Relaxed crystal structures

FeO2 (P42/mnm), no spin, relaxed in r2SCAN:
{"group": "P4_2/mnm", "cell": {"a": 4.24, "c": 2.847}, "sites": [["Fe", "2a", 0, 0, 0], ["O", "4f", 0.3044, 0.3044, 0]]}

FeTe3I2 (Cmcm), relaxed in r2SCAN:
{"group": "Cmcm", "cell": {"a": 14.142, "b": 8.925, "c": 7.88}, "sites": [["Fe", "4a", 0, 0, 0], ["Te", "4c", 0, 0.197, 0.25], ["Te", "8g", 0.1016, 0.8784, 0.25], ["I", "8g", 0.1545, 0.4119, 0.25]]}

FeONBr3 (Cc), relaxed in r2SCAN:
{"group": "Cc", "cell": {"a": 7.263, "b": 13.064, "c": 6.921, "beta": 114.04}, "sites": [["Fe", "4a", 0, 0.8943, 0], ["Br", "4a", 0.135, 0.0506, 0.242], ["Br", "4a", 0.8021, 0.7013, 0.6482], ["Br", "4a", 0.8758, 0.8009, 0.2091], ["N", "4a", 0.7677, 0.9387, 0.8478], ["O", "4a", 0.6081, 0.9615, 0.7374]]}

FeRuTe4 (P2/m), relaxed in r2SCAN:
{"group": "P2/m", "cell": {"a": 5.3, "b": 3.96, "c": 6.347, "beta": 90.14}, "sites": [["Fe", "1a", 0, 0, 0], ["Ru", "1h", 0.5, 0.5, 0.5], ["Te", "2m", 0.216, 0, 0.3603], ["Te", "2n", 0.7268, 0.5, 0.1305]]}
